Relaxed crystal structures

Pd4Au3Ga (I4/mmm), relaxed in r2SCAN:
{"group": "I4/mmm", "cell": {"a": 4.199, "c": 14.335}, "sites": [["Pd", "8g", 0, 0.5, 0.1183], ["Au", "2a", 0, 0, 0], ["Au", "4e", 0, 0, 0.2491], ["Ga", "2b", 0, 0, 0.5]]}

HfTaPd6 (P4/mmm), relaxed in r2SCAN:
{"group": "P4/mmm", "cell": {"a": 3.932, "c": 8.027}, "sites": [["Hf", "1a", 0, 0, 0], ["Ta", "1d", 0.5, 0.5, 0.5], ["Pd", "1c", 0.5, 0.5, 0], ["Pd", "1b", 0, 0, 0.5], ["Pd", "4i", 0, 0.5, 0.2566]]}

Pd6SnSb (P4/mmm), relaxed in r2SCAN:
{"group": "P4/mmm", "cell": {"a": 4.093, "c": 7.707}, "sites": [["Sn", "1a", 0, 0, 0], ["Sb", "1d", 0.5, 0.5, 0.5], ["Pd", "1c", 0.5, 0.5, 0], ["Pd", "1b", 0, 0, 0.5], ["Pd", "4i", 0, 0.5, 0.249]]}

HfTaPd6 (P4/mmm), relaxed in PBEsol:
{"group": "P4/mmm", "cell": {"a": 3.91, "c": 7.984}, "sites": [["Hf", "1a", 0, 0, 0], ["Ta", "1d", 0.5, 0.5, 0.5], ["Pd", "1c", 0.5, 0.5, 0], ["Pd", "1b", 0, 0, 0.5], ["Pd", "4i", 0, 0.5, 0.2566]]}
